Relaxed surfaces of ZnAl2Se4 (Fd-3m)

Miller indices refer to the conventional cell with roughly a = 10.5 Å. A slab's termination, or an adsorbate's site, needn't be the most stable one. Unless it was free, the lattice is the bulk crystal's, which may come from another functional.

A (111) slab (8 Al, 16 Se and 4 Zn atoms), relaxed in r2SCAN with the first 11 atoms held:
28
Lattice="7.4897 0 0 -3.7449 6.4863 0 0 0 25.4063" pbc="T T F"
Se 1.872 3.243 11.392
Se 3.879 0.078 11.502
Se 7.355 0.078 11.502
Se 5.617 3.088 11.502
Zn -1.872 5.405 12.321
Al 5.617 1.081 13.085
Zn 1.872 3.243 13.85
Se -0.135 2.084 14.669
Se 3.879 2.084 14.669
Se 1.872 5.561 14.669
Se -1.872 5.405 14.779
Al 1.872 3.243 6.987
Zn -1.872 5.405 8.285
Se 1.872 1.252 8.529
Se 0.148 4.238 8.529
Se 3.596 4.238 8.529
Se 5.617 1.081 8.613
Al -0.075 2.119 10.045
Al 3.82 2.119 10.045
Al 1.872 5.492 10.045
Al -1.872 3.249 16.241
Al -3.74 6.484 16.241
Al -0.005 6.484 16.241
Zn 1.872 3.243 17.509
Se 5.617 1.081 17.56
Se 1.872 0.901 17.698
Se -0.156 4.414 17.698
Se 3.901 4.414 17.698

A (311) slab (32 Al, 64 Se and 16 Zn atoms), relaxed in r2SCAN:
112
Lattice="12.9726 0 0 4.3242 14.3418 0 0 0 26.7145" pbc="T T F"
Se 7.506 1.727 7.244
Se 10.711 12.334 7.242
Se 8.945 5.209 7.512
Se 9.967 8.631 7.513
Se 1.536 1.516 7.63
Se 3.64 8.661 7.628
Se 4.461 12.413 7.843
Se 2.283 5.119 7.899
Al 8.159 7.308 7.97
Al 10.962 14.293 8.428
Zn 12.478 2.031 8.748
Al 10.766 6.525 8.689
Zn 14.615 9.355 8.74
Zn 7.654 3.414 8.83
Al 4.089 6.493 8.824
Al 5.184 10.283 8.805
Zn 9.855 10.854 8.813
Al 6.4 13.727 8.839
Al 3.184 2.933 8.853
Se 4.307 0.65 9.275
Se 10.729 0.582 9.269
Se 6.342 7.867 9.295
Se 14.039 11.548 9.255
Se 5.281 4.304 9.377
Se 11.961 4.362 9.379
Se 12.962 7.654 9.37
Se 7.398 11.424 9.352
Al 16.099 12.781 9.962
Al 14.087 5.501 10.112
Se 11.928 14.013 10.778
Se 9.886 6.791 10.966
Se 10.855 10.382 11.039
Se 4.336 10.6 11.029
Se 5.348 13.88 11.023
Se 8.729 3.27 11.063
Se 2.23 3.369 11.052
Se 3.209 6.701 11.057
Zn 5.356 0.335 11.499
Al 9.745 1.011 11.533
Zn 7.558 7.502 11.451
Al 12.945 11.724 11.505
Al 10.843 4.508 11.728
Al 11.924 8.174 11.709
Al 4.377 4.519 11.818
Al 6.496 11.753 11.795
Zn 3.227 8.828 12.274
Se 14.964 13.092 12.262
Zn 1.135 1.587 12.357
Se 12.88 5.895 12.359
Se 13.879 9.522 12.531
Se 11.759 2.311 12.552
Se 6.423 5.743 12.686
Se 7.559 9.603 12.668
Se 8.537 12.925 12.741
Se 5.402 2.418 12.762
Al 9.725 10.791 13.342
Al 7.572 3.551 13.373
Se 8.76 1.417 13.973
Se 9.737 4.739 14.047
Se 10.874 8.599 14.028
Se 11.895 11.924 13.952
Se 3.418 4.82 14.184
Se 5.538 12.03 14.162
Zn 14.07 5.514 14.441
Se 4.417 8.447 14.355
Zn 16.161 12.755 14.358
Se 2.333 1.25 14.453
Al 10.801 2.588 14.92
Al 12.92 9.823 14.897
Al 5.373 6.168 15.006
Al 6.453 9.833 14.986
Al 4.352 2.617 15.21
Al 7.552 13.331 15.182
Zn 11.941 14.007 15.215
Zn 9.739 6.84 15.264
Se 11.949 0.462 15.692
Se 12.96 3.742 15.685
Se 6.442 3.959 15.675
Se 7.411 7.551 15.749
Se 14.088 7.64 15.657
Se 15.067 10.973 15.662
Se 8.567 11.072 15.652
Se 5.369 0.329 15.936
Al 3.21 8.841 16.602
Al 1.198 1.561 16.753
Se 4.335 6.688 17.345
Se 5.336 9.979 17.335
Se 12.016 10.037 17.337
Se 9.899 2.917 17.363
Se 10.955 6.475 17.419
Se 12.99 13.692 17.44
Se 6.568 13.76 17.446
Se 3.258 2.794 17.459
Al 10.897 0.615 17.875
Zn 7.442 3.487 17.901
Al 12.113 4.059 17.91
Al 13.207 7.848 17.89
Zn 9.643 10.927 17.885
Al 14.112 11.409 17.861
Zn 2.681 4.987 17.975
Al 6.53 7.817 18.025
Zn 4.819 12.311 17.967
Al 6.335 0.049 18.287
Al 9.137 7.034 18.744
Se 15.014 9.223 18.815
Se 12.836 1.929 18.871
Se 13.657 5.681 19.087
Se 15.761 12.826 19.085
Se 7.33 5.71 19.202
Se 8.352 9.133 19.202
Se 6.586 2.008 19.472
Se 9.791 12.614 19.471

A (100) slab (16 Al, 32 Se and 8 Zn atoms), relaxed in r2SCAN with the first 26 atoms held:
56
Lattice="7.4897 0 0 0 14.9795 0 0 0 24.5321" pbc="T T F"
Se 3.745 0.135 10.847
Se 3.745 3.61 10.847
Se 3.745 7.624 10.847
Se 3.745 11.1 10.847
Al 1.872 1.872 10.942
Al 5.617 1.872 10.942
Al 1.872 9.362 10.942
Al 5.617 9.362 10.942
Se 0 0.135 11.037
Se 0 3.61 11.037
Se 0 7.624 11.037
Se 0 11.1 11.037
Zn 3.745 5.617 12.266
Zn 3.745 13.107 12.266
Se 1.738 1.872 13.495
Se 5.752 1.872 13.495
Se 1.738 9.362 13.495
Se 5.752 9.362 13.495
Al 0 0 13.59
Al 0 3.745 13.59
Al 0 7.49 13.59
Al 0 11.235 13.59
Se 1.738 5.617 13.685
Se 5.752 5.617 13.685
Se 1.738 13.107 13.685
Se 5.752 13.107 13.685
Se 2.014 5.714 7.944
Se 5.476 5.714 7.944
Se 2.014 13.011 7.944
Se 5.476 13.011 7.944
Zn 0 1.872 7.966
Se 2.216 1.872 8.252
Se 5.274 1.872 8.252
Se 1.983 9.362 8.315
Se 5.507 9.362 8.315
Al 3.745 7.603 8.445
Al 3.745 11.121 8.445
Al 3.745 4.179 8.511
Al 3.745 14.545 8.511
Zn 0 5.716 9.431
Zn 0 13.008 9.431
Zn 3.745 9.362 15.02
Zn 3.745 1.872 15.162
Al 2.029 5.781 16.065
Al 5.461 5.781 16.065
Al 2.029 12.943 16.065
Al 5.461 12.943 16.065
Se 0 7.306 16.212
Se 0 11.419 16.212
Se 0 4.086 16.337
Se 0 14.638 16.337
Zn 0 1.872 16.621
Se 3.745 3.996 16.551
Se 3.745 7.43 16.598
Se 3.745 11.295 16.598
Se 3.745 14.728 16.551

A (310) slab (28 Al, 56 Se and 14 Zn atoms), relaxed in r2SCAN with the first 42 atoms held:
98
Lattice="10.5921 0 0 0 16.7476 0 0 0 25.0064" pbc="T T F"
Se 8.039 5.145 10.32
Se 7.849 13.518 10.32
Se 2.553 4.904 10.44
Al 0 5.024 10.38
Se 2.743 13.278 10.44
Al 5.296 13.398 10.38
Se 10.497 7.476 11.097
Se 5.391 15.85 11.097
Zn 6.62 3.35 11.217
Al 7.944 7.536 11.217
Zn 9.268 11.723 11.217
Al 7.944 15.91 11.217
Se 5.391 7.597 11.337
Se 10.497 15.97 11.337
Se 2.553 1.795 11.994
Se 2.743 10.169 11.994
Se 8.039 1.554 12.115
Al 0 1.675 12.054
Se 7.849 9.928 12.115
Al 5.296 10.049 12.054
Se 0.095 4.127 12.771
Se 5.201 12.5 12.771
Zn 3.972 0 12.892
Al 2.648 4.187 12.892
Zn 1.324 8.374 12.892
Al 2.648 12.561 12.892
Se 5.201 4.247 13.012
Se 0.095 12.621 13.012
Al 5.296 6.699 13.729
Se 7.849 6.819 13.669
Al 0 15.073 13.729
Se 8.039 15.193 13.669
Se 2.743 6.579 13.789
Se 2.553 14.952 13.789
Se 10.497 0.777 14.446
Se 5.391 9.151 14.446
Al 7.944 0.837 14.567
Zn 9.268 5.024 14.567
Al 7.944 9.211 14.567
Zn 6.62 13.398 14.567
Se 5.391 0.898 14.687
Se 10.497 9.271 14.687
Se 7.597 3.631 6.728
Se 8.291 12.005 6.728
Se 3.032 3.419 6.898
Se 2.264 11.793 6.898
Al 5.229 3.866 7.513
Al 0.067 12.24 7.513
Se 5.51 6.221 7.652
Se 10.378 14.595 7.652
Se 10.404 5.906 7.887
Se 5.484 14.279 7.887
Al 7.913 5.778 7.989
Al 7.975 14.152 7.989
Zn 8.671 2.171 8.272
Zn 7.217 10.545 8.272
Se 2.818 0.156 8.407
Se 2.478 8.53 8.407
Se 8.176 8.369 8.682
Se 7.712 16.743 8.682
Al 0.109 8.184 8.812
Al 5.187 16.558 8.812
Al 2.707 2.57 9.137
Al 2.589 10.944 9.137
Zn 3.865 6.807 9.45
Zn 1.431 15.181 9.45
Se 5.227 2.434 9.49
Se 0.069 10.807 9.49
Se 0.072 2.588 9.608
Se 5.224 10.962 9.608
Se 7.843 3.248 15.473
Al 5.277 3.262 15.538
Se 2.763 3.485 15.516
Al 0.019 11.636 15.538
Se 8.045 11.621 15.473
Se 2.533 11.859 15.516
Al 2.519 6.037 16.118
Al 2.777 14.411 16.118
Zn 1.403 1.601 16.322
Se 5.041 5.862 16.316
Zn 3.893 9.974 16.322
Se 0.255 14.236 16.316
Se 0.131 5.838 16.563
Se 5.165 14.212 16.563
Se 8.124 8.047 16.892
Al 0.131 8.302 16.873
Se 7.764 16.42 16.892
Al 5.166 16.676 16.873
Zn 5.733 7.903 17.38
Se 2.513 8.184 17.396
Zn 10.155 16.277 17.38
Se 2.783 16.558 17.396
Al 8.004 1.952 17.516
Al 7.884 10.326 17.516
Se 5.624 2.229 17.975
Se 10.264 10.603 17.975
Se 10.319 1.759 18.288
Se 5.569 10.133 18.288
